Relaxed structures from a DFT study of an interstitial N2 molecule in amorphous In-Ga-Zn oxide (In:Ga:Zn = 1:4:1)

They can include metastable forms and reference structures, such as a clean host or a free molecule. Learned potentials proposed many of the starting structures, and made any amorphous part.

A periodic cell (Ga48In12N2O102Zn12), relaxed in r2SCAN:
176
Lattice="12.8658 0 0 0 12.8658 0 0 0 12.8658" pbc="T T T"
O 10.311 1.515 0.107
O 4.729 6.33 0.069
Ga 9.743 6.66 0.306
O 12.542 3.491 0.399
O 7.412 1.959 0.497
O 1.738 6.825 0.592
In 6.635 7.099 0.627
Ga 8.755 0.692 0.684
O 4.221 0.446 0.789
Ga 7.987 3.855 0.763
Zn 4.698 4.52 0.805
O 11.51 6.915 0.825
Ga 4.123 11.261 0.778
O 9.659 4.79 0.897
Zn 7.505 10.404 0.868
O 0.212 9.195 0.951
O 2.25 11.602 1.085
Ga 5.714 1.546 1.283
Ga 11.572 2.181 1.298
Zn 12.031 5.113 1.277
In 2.038 0.855 1.439
O 6.688 5.129 1.484
O 6.404 8.968 1.517
O 12.804 0.891 1.783
O 3.108 4.493 1.931
Ga 1.934 5.87 2.129
O 9.027 6.983 2.134
O 9.014 10.107 2.105
O 5.345 3.025 2.308
O 9.299 0.366 2.443
Ga 12.499 9.498 2.615
O 4.387 10.696 2.565
O 11.736 11.258 2.619
O 6.408 0.461 2.703
O 8.165 3.361 2.675
O 11.024 3.042 2.813
O 0.363 5.242 2.783
Ga 9.905 11.533 2.789
Ga 9.43 8.511 2.982
O 2.446 2.068 3.056
In 9.456 5.05 3.07
Ga 5.594 9.365 3.1
Zn 2.517 10.843 3.057
O 2.822 7.16 3.169
Ga 12.789 12.624 3.243
Ga 3.781 3.358 3.305
Ga 6.515 4.269 3.33
O 11.131 8.787 3.627
O 1.184 9.643 3.576
O 1.703 12.531 3.629
In 8.082 1.552 3.847
O 5.624 7.683 3.856
O 4.819 4.8 4.076
Ga 4.235 6.485 4.136
Ga 5.73 12.335 4.093
O 7.606 5.543 4.237
O 6.463 10.63 4.219
Ga 11.332 2.23 4.423
Ga 1.949 8.203 4.519
O 8.301 8.617 4.464
O 11.792 0.403 4.626
Ga 2.803 0.944 4.558
O 10.635 5.667 4.588
O 9.446 11.412 4.591
O 0.297 7.434 4.707
O 4.244 2.14 4.753
In 12.755 5.372 4.831
O 4.062 12.336 4.945
O 6.912 3.098 4.953
Ga 7.237 7.192 5.012
Ga 8.042 10.301 5.146
O 9.674 2.036 5.183
O 3.337 9.331 5.172
O 6.81 0.438 5.347
O 12.513 3.249 5.342
Ga 11.895 8.664 5.446
Ga 10.933 11.878 5.625
O 3.343 6.877 5.722
O 12.163 10.541 5.696
Ga 5.725 1.988 5.806
O 1.763 4.804 5.908
Zn 7.735 4.482 6.119
Ga 3.555 10.954 6.084
O 1.933 1.49 6.161
Ga 1.135 3.17 6.418
Ga 10.191 6.057 6.393
O 6.114 7.573 6.444
O 8.415 6.608 6.49
Ga 4.426 8.294 6.524
O 10.552 8.142 6.606
O 1.846 11.507 6.576
O 11.977 5.813 6.872
O 0.529 8.591 6.905
O 8.107 10.662 6.924
Ga 9.788 2.514 6.994
O 9.472 4.308 6.995
Zn 7.954 12.701 7.011
O 4.821 10.08 7.074
O 10.253 12.537 7.149
Ga 2.73 5.881 7.23
Ga 0.551 10.362 7.28
Ga 1.997 0.267 7.523
O 5.198 2.214 7.516
O 6.453 5.001 7.494
O 8.29 1.659 7.622
Ga 12.779 7.126 7.842
Zn 9.41 9.163 7.799
O 11.321 2.008 7.907
Ga 7.162 6.756 7.882
O 3.55 4.418 8.06
O 3.845 7.481 8.091
O 6.387 12.495 8.21
Ga 11.602 0.057 8.349
O 0.983 3.257 8.275
O 3.593 12.535 8.263
Ga 5.359 3.92 8.428
In 6.402 10.409 8.412
O 12.158 10.973 8.45
O 1.454 6.367 8.541
O 7.562 8.594 8.514
O 0.609 0.409 8.666
Ga 5.097 0.844 8.864
Ga 12.142 3.217 9.014
O 1.917 9.948 8.951
Ga 2.573 3.434 9.268
O 11.78 7.676 9.296
Ga 3.035 8.498 9.346
Ga 8.026 1.649 9.423
O 11.191 4.678 9.513
O 7.871 6.309 9.557
Ga 3.116 11.277 9.559
O 3.544 1.948 9.673
O 6.409 2.48 9.712
O 9.851 9.75 9.775
O 4.374 9.917 9.824
O 11.021 0.042 10.105
O 9.319 2.743 10.121
In 12.094 9.684 10.091
Zn 9.554 11.602 10.053
O 5.151 4.696 10.174
In 9.015 4.761 10.252
O 8.245 0.089 10.361
Ga 11.588 6.227 10.421
Zn 1.69 6.084 10.517
O 6.97 10.397 10.526
In 8.108 8.25 10.551
O 5.32 0.13 10.676
O 12.515 2.291 10.663
In 0.529 0.23 10.781
O 3.153 7.327 10.77
O 1.995 4.142 10.867
Zn 4.943 6.429 10.862
O 2.518 12.17 11.037
Zn 10.575 1.669 11.077
Ga 6.069 3.492 11.227
O 9.991 6.327 11.3
O 6.029 7.992 11.345
O 0.629 8.67 11.317
Ga 6.838 12.114 11.322
Ga 5.269 9.668 11.446
O 12.756 11.292 11.446
In 3.741 1.151 11.608
O 0.086 5.991 11.57
Ga 0.788 3.215 11.871
O 7.583 4.324 11.851
O 1.711 1.588 12.311
O 4.934 2.807 12.508
N 10.626 9.703 12.499
In 1.417 10.326 12.45
O 8.394 7.881 12.609
O 3.546 9.613 12.6
O 5.673 11.067 12.644
Ga 0.156 7.559 12.788
Zn 3.306 7.67 12.792
N 10.534 10.737 12.846
O 8.04 12.034 12.838

A periodic cell (Ga48In12N2O102Zn12), relaxed in HSE06:
176
Lattice="12.8658 0 0 0 12.8658 0 0 0 12.8658" pbc="T T T"
O 10.317 1.492 0.109
O 4.735 6.343 0.068
Ga 9.752 6.648 0.311
O 12.54 3.48 0.383
O 7.416 1.975 0.524
O 1.737 6.855 0.623
In 6.634 7.104 0.614
Ga 8.75 0.702 0.691
O 4.234 0.441 0.774
Ga 7.977 3.866 0.777
Zn 4.693 4.527 0.806
O 11.517 6.893 0.826
Ga 4.119 11.249 0.764
O 9.643 4.797 0.93
Zn 7.494 10.428 0.882
O 0.18 9.203 0.954
O 2.252 11.606 1.07
Ga 5.713 1.549 1.286
Ga 11.586 2.162 1.284
Zn 12.036 5.09 1.297
In 2.048 0.847 1.415
O 6.687 5.147 1.484
O 6.424 8.957 1.523
O 12.824 0.876 1.76
O 3.101 4.491 1.928
Ga 1.937 5.87 2.138
O 9.038 7.012 2.132
O 9.013 10.125 2.11
O 5.347 3.033 2.301
O 9.271 0.366 2.451
O 4.373 10.658 2.54
Ga 12.487 9.508 2.621
O 11.729 11.267 2.627
O 6.398 0.483 2.719
O 8.159 3.385 2.694
O 11.039 3.008 2.796
O 0.372 5.242 2.796
Ga 9.9 11.547 2.8
O 2.478 2.038 3.027
Ga 9.425 8.533 2.99
Zn 2.51 10.846 3.038
In 9.417 5.097 3.074
Ga 5.601 9.366 3.093
O 2.818 7.144 3.193
Ga 12.793 12.631 3.23
Ga 3.783 3.352 3.292
Ga 6.507 4.28 3.33
O 11.128 8.793 3.634
O 1.186 9.633 3.553
O 1.699 12.525 3.627
In 8.076 1.577 3.847
O 5.608 7.704 3.881
O 4.81 4.802 4.056
Ga 5.738 12.351 4.106
O 7.584 5.565 4.235
Ga 4.237 6.486 4.154
O 6.468 10.647 4.201
Ga 11.326 2.227 4.414
Ga 2.804 0.934 4.544
Ga 1.937 8.206 4.507
O 8.287 8.63 4.465
O 11.793 0.403 4.609
O 10.632 5.654 4.574
O 9.455 11.406 4.597
O 0.295 7.436 4.726
O 4.233 2.141 4.753
In 12.751 5.372 4.833
O 4.06 12.319 4.93
O 6.902 3.109 4.953
Ga 7.227 7.207 5.024
Ga 8.039 10.313 5.143
O 9.673 2.019 5.178
O 3.312 9.306 5.202
O 6.804 0.46 5.348
O 12.506 3.246 5.335
Ga 11.891 8.663 5.46
Ga 10.948 11.878 5.617
O 3.365 6.849 5.743
O 12.169 10.536 5.704
Ga 5.713 2.005 5.803
O 1.75 4.79 5.908
O 1.927 1.479 6.142
Zn 7.726 4.49 6.122
Ga 3.554 10.938 6.075
Ga 1.124 3.156 6.405
Ga 10.187 6.046 6.376
O 8.416 6.605 6.482
O 6.113 7.565 6.462
Ga 4.421 8.279 6.54
O 10.541 8.142 6.604
O 1.854 11.491 6.587
O 11.967 5.822 6.855
O 0.507 8.587 6.927
O 8.095 10.67 6.918
Ga 9.794 2.509 6.987
O 9.476 4.297 6.96
Zn 7.929 12.711 7.014
O 4.825 10.074 7.065
O 10.28 12.527 7.144
Ga 2.72 5.862 7.227
Ga 0.55 10.355 7.29
Ga 1.991 0.259 7.504
O 5.215 2.224 7.52
O 6.469 5.004 7.518
O 8.315 1.648 7.64
Ga 12.77 7.114 7.847
Zn 9.411 9.161 7.809
O 11.319 2.006 7.911
Ga 7.184 6.753 7.886
O 3.556 4.42 8.07
O 3.819 7.492 8.1
O 6.369 12.487 8.21
O 0.992 3.223 8.263
O 3.581 12.554 8.266
Ga 11.605 0.053 8.35
Ga 5.364 3.924 8.438
In 6.4 10.41 8.398
O 1.438 6.33 8.525
O 7.556 8.599 8.517
O 12.163 10.959 8.465
O 0.608 0.393 8.653
Ga 5.096 0.848 8.865
Ga 12.157 3.2 9.015
O 1.922 9.957 8.962
Ga 2.574 3.422 9.258
O 11.792 7.658 9.313
Ga 8.039 1.656 9.436
Ga 3.045 8.521 9.356
O 11.217 4.66 9.517
O 7.934 6.322 9.548
Ga 3.111 11.292 9.556
O 3.572 1.964 9.681
O 6.423 2.483 9.716
O 9.852 9.739 9.787
O 4.37 9.934 9.822
O 11.025 0.037 10.1
O 9.321 2.75 10.145
In 12.093 9.673 10.092
Zn 9.565 11.599 10.051
O 5.175 4.704 10.177
O 8.244 0.08 10.347
In 9.024 4.76 10.283
Ga 11.606 6.204 10.43
Zn 1.692 6.078 10.494
In 8.09 8.257 10.543
O 6.961 10.4 10.511
O 5.329 0.142 10.678
O 12.534 2.265 10.66
In 0.546 0.219 10.762
O 1.982 4.131 10.847
O 3.144 7.334 10.766
Zn 4.927 6.433 10.867
O 2.523 12.204 11.018
Zn 10.585 1.66 11.078
Ga 6.076 3.49 11.226
O 10.027 6.269 11.33
O 6.024 8.002 11.336
O 0.604 8.681 11.336
Ga 6.839 12.114 11.309
Ga 5.267 9.674 11.432
O 12.775 11.295 11.432
In 3.755 1.157 11.605
O 0.109 6.002 11.573
Ga 0.798 3.199 11.867
O 7.585 4.316 11.86
O 1.735 1.594 12.311
O 4.942 2.811 12.505
N 10.6 9.767 12.526
In 1.391 10.32 12.468
O 8.389 7.829 12.576
O 3.526 9.625 12.582
O 5.672 11.051 12.639
Ga 0.153 7.555 12.797
Zn 3.299 7.676 12.783
N 10.534 10.807 12.839
O 8.014 12.059 12.841
